Relaxed surfaces of Ba2NbZrO6 (Fm-3m)

Miller indices refer to the conventional cell with roughly a = 8.3 Å. A slab's termination, or an adsorbate's site, needn't be the most stable one. Unless it was free, the lattice is the bulk crystal's, which may come from another functional.

A (100) slab (6 Ba, 3 Nb, 18 O and 3 Zr atoms), relaxed in r2SCAN with the first 10 atoms held:
30
Lattice="5.8711 0 0 0 5.8711 0 0 0 26.2188" pbc="T T F"
O 0 0 12.132
Ba 2.936 0 12.092
Ba 0 2.936 12.092
O 2.936 2.936 12.051
Nb 0 0 14.167
O 1.439 1.439 14.167
O 4.432 1.439 14.167
Zr 2.936 2.936 14.167
O 1.439 4.432 14.167
O 4.432 4.432 14.167
O 0 0 7.949
Ba 2.936 0 8.038
Ba 0 2.936 8.038
O 2.936 2.936 8.034
Zr 0 0 9.979
O 1.496 1.496 10.002
O 4.375 1.496 10.002
Nb 2.936 2.936 9.986
O 1.496 4.375 10.002
O 4.375 4.375 10.002
O 0 0 16.247
Ba 2.936 0 16.316
Ba 0 2.936 16.316
O 2.936 2.936 16.282
Zr 0 0 18.249
Nb 2.936 2.936 18.194
O 1.505 1.505 18.276
O 4.366 1.505 18.276
O 1.505 4.366 18.276
O 4.366 4.366 18.276

A (210) slab (12 Ba, 6 Nb, 36 O and 6 Zr atoms), relaxed in r2SCAN:
60
Lattice="8.303 0 0 -4.1515 9.283 0 0 0 26.9755" pbc="T T F"
O 0.001 1.996 8.073
Ba -2.159 6.525 8.188
O 6.163 3.853 8.928
O 4.378 8.251 8.889
Ba 6.345 0.603 9.006
Zr 0.026 3.631 9.041
O -0.211 8.348 9.009
O 2.213 3.605 9.231
Nb 4.169 3.692 9.332
Ba 1.957 0.862 9.63
O 4.204 5.571 9.793
O -0.075 5.661 9.779
O 4.355 1.986 10.171
Nb 0.001 7.478 10.649
O 1.992 7.504 10.742
Zr 4.093 7.474 10.678
O -2.052 7.346 10.841
O -0.067 2.899 10.851
O -0.001 0.082 11.604
Ba -1.984 4.741 11.784
Ba 1.984 4.754 11.778
O -0.057 9.094 11.791
Zr 4.175 1.828 12.392
O 2.053 1.903 12.387
Nb -0.005 1.839 12.575
O 6.276 1.85 12.565
O 0.035 6.404 12.621
O 4.067 6.504 12.659
O 4.145 3.779 13.375
Ba -2.029 8.334 13.489
Ba 2.029 8.375 13.486
O 0.006 3.648 13.601
O 0.085 0.923 14.317
O 4.117 1.023 14.354
O -2.125 5.577 14.411
Nb 4.156 5.588 14.401
O 2.099 5.523 14.588
Zr -0.024 5.598 14.584
Ba 2.168 2.672 15.197
Ba 6.136 2.686 15.191
O 0.057 7.616 15.185
O 4.152 7.345 15.371
O 6.204 0.08 16.135
O 4.218 4.528 16.124
O -1.992 9.205 16.233
Zr -4.093 9.235 16.297
Nb -0.001 9.231 16.326
O -0.203 5.44 16.804
O 4.227 1.766 17.197
O -0.053 1.855 17.183
Ba 2.194 6.564 17.345
Nb -0.018 3.734 17.644
O 1.938 3.821 17.744
Zr 4.125 3.795 17.935
O 6.291 3.573 18.048
Ba -2.194 6.823 17.97
O 0.211 8.362 17.967
O 3.925 8.459 18.087
Ba 6.31 0.901 18.788
O 4.15 5.431 18.902

A (110) slab (8 Ba, 4 Nb, 24 O and 4 Zr atoms), relaxed in r2SCAN:
40
Lattice="5.8711 0 0 0 8.303 0 0 0 27.5989" pbc="T T F"
O 4.739 0 8.311
O 1.395 4.151 8.26
Ba 0.031 2.06 9.326
Ba 0.031 6.243 9.326
O 2.954 2.119 9.421
O 2.954 6.184 9.421
Zr 3.171 0 9.454
Nb 2.755 4.151 9.498
O 4.565 4.151 10.567
O 1.337 0 10.725
O 1.674 4.151 11.047
O 4.275 0 11.088
Nb 0.056 0 12.332
O 0.002 2.04 12.305
Zr 5.82 4.151 12.325
O 0.002 6.263 12.305
Ba 2.933 2.046 12.38
Ba 2.933 6.257 12.38
O 1.577 0 13.679
O 4.247 4.151 13.69
O 4.56 0 13.909
O 1.359 4.151 13.92
Ba 0.002 2.105 15.219
Ba 0.002 6.198 15.219
Zr 2.987 0 15.274
O 2.934 2.112 15.294
Nb 2.88 4.151 15.267
O 2.934 6.191 15.294
O 4.531 4.151 16.511
O 1.262 0 16.552
O 1.599 4.151 16.874
O 4.242 0 17.032
Nb 0.181 0 18.101
Zr 5.636 4.151 18.145
O 5.853 2.032 18.178
O 5.853 6.271 18.178
Ba 2.905 2.092 18.273
Ba 2.905 6.211 18.273
O 1.541 0 19.339
O 4.068 4.151 19.288

A (111) slab (12 Ba, 6 Nb, 36 O and 6 Zr atoms), relaxed in r2SCAN:
60
Lattice="5.8711 0 0 0 10.169 0 0 0 30.1812" pbc="T T F"
Zr 0 3.377 8.186
O 0 1.629 9.022
Ba 0 7.011 9.012
Ba 2.936 1.317 9.091
O 1.477 4.235 9.071
O 4.394 4.235 9.071
O 2.936 6.68 9.238
O 1.408 9.349 9.305
O 4.463 9.349 9.305
Nb 2.936 5.152 10.23
Nb 0 10.095 10.272
Ba 2.936 8.431 11.392
O 1.427 0.905 11.479
O 4.444 0.905 11.479
O 2.936 3.421 11.471
O 1.48 5.899 11.458
O 4.392 5.899 11.458
O 0 8.527 11.533
Ba 0 3.394 11.572
Zr 2.936 1.706 12.676
Zr 0 6.762 12.701
O 1.44 2.562 13.933
O 4.431 2.562 13.933
O 0 5.046 13.905
Ba 2.936 5.098 13.876
O 1.494 7.622 13.928
O 4.377 7.622 13.928
O 2.936 10.13 13.901
Ba 0 10.155 13.885
Nb 0 3.39 15.091
Nb 2.936 8.474 15.091
O 1.44 4.218 16.248
O 4.431 4.218 16.248
O 0 1.733 16.276
Ba 2.936 1.682 16.305
Ba 0 6.793 16.296
O 2.936 6.819 16.28
O 1.494 9.326 16.253
O 4.377 9.326 16.253
Zr 0 0.017 17.48
Zr 2.936 5.073 17.505
Ba 0 3.385 18.609
O 0 8.421 18.649
O 1.48 0.881 18.723
O 4.392 0.881 18.723
O 2.936 3.358 18.71
O 1.427 5.875 18.702
O 4.444 5.875 18.702
Ba 2.936 8.518 18.789
Nb 0 6.853 19.91
Nb 2.936 1.628 19.951
O 2.936 0.099 20.943
O 1.408 7.599 20.876
O 4.463 7.599 20.876
O 1.477 2.544 21.11
O 4.394 2.544 21.11
Ba 2.936 5.462 21.091
O 0 5.15 21.159
Ba 0 9.937 21.169
Zr 0 3.402 21.995

A (100) slab (12 Ba, 6 Nb, 36 O and 6 Zr atoms), relaxed in r2SCAN:
60
Lattice="5.8711 0 0 0 11.7422 0 0 0 28.3347" pbc="T T F"
O 0 0.311 7.955
O 2.936 2.656 8.032
Ba 2.936 0.065 8.092
Ba 0 2.82 8.077
Nb 2.936 3 9.91
O 1.446 4.362 9.922
O 4.425 4.362 9.922
O 1.562 10.242 9.935
O 4.309 10.242 9.935
Zr 0 11.651 9.911
O 1.496 1.487 10.089
O 4.375 1.487 10.089
Zr 0 5.927 10.125
O 1.507 7.376 10.121
O 4.365 7.376 10.121
Nb 2.936 8.741 10.191
Ba 0 2.874 12.048
O 2.936 3.021 12.012
Ba 2.936 0.05 12.071
O 0 5.817 12.096
Ba 2.936 5.828 12.082
Ba 0 8.84 12.115
O 2.936 8.889 12.084
O 0 11.647 12.131
O 1.436 1.439 14.107
O 4.435 1.439 14.107
Zr 2.936 2.946 14.102
O 1.446 7.316 14.134
O 4.425 7.316 14.134
Nb 0 0 14.167
O 1.446 4.426 14.2
O 4.425 4.426 14.2
Nb 0 5.871 14.167
Zr 2.936 8.796 14.232
O 1.436 10.303 14.228
O 4.435 10.303 14.228
O 0 0.095 16.204
Ba 0 2.902 16.22
O 0 5.925 16.239
O 2.936 2.853 16.25
Ba 2.936 5.914 16.253
O 2.936 8.722 16.323
Ba 0 8.868 16.287
Ba 2.936 11.692 16.264
Nb 2.936 3.001 18.144
O 1.507 4.366 18.214
O 4.365 4.366 18.214
Zr 0 5.816 18.21
O 1.496 10.255 18.246
O 4.375 10.255 18.246
Zr 0 0.091 18.424
O 1.562 1.5 18.4
O 4.309 1.5 18.4
O 1.446 7.38 18.413
O 4.425 7.38 18.413
Nb 2.936 8.743 18.425
Ba 2.936 11.677 20.242
Ba 0 8.922 20.258
O 2.936 9.087 20.303
O 0 11.431 20.379
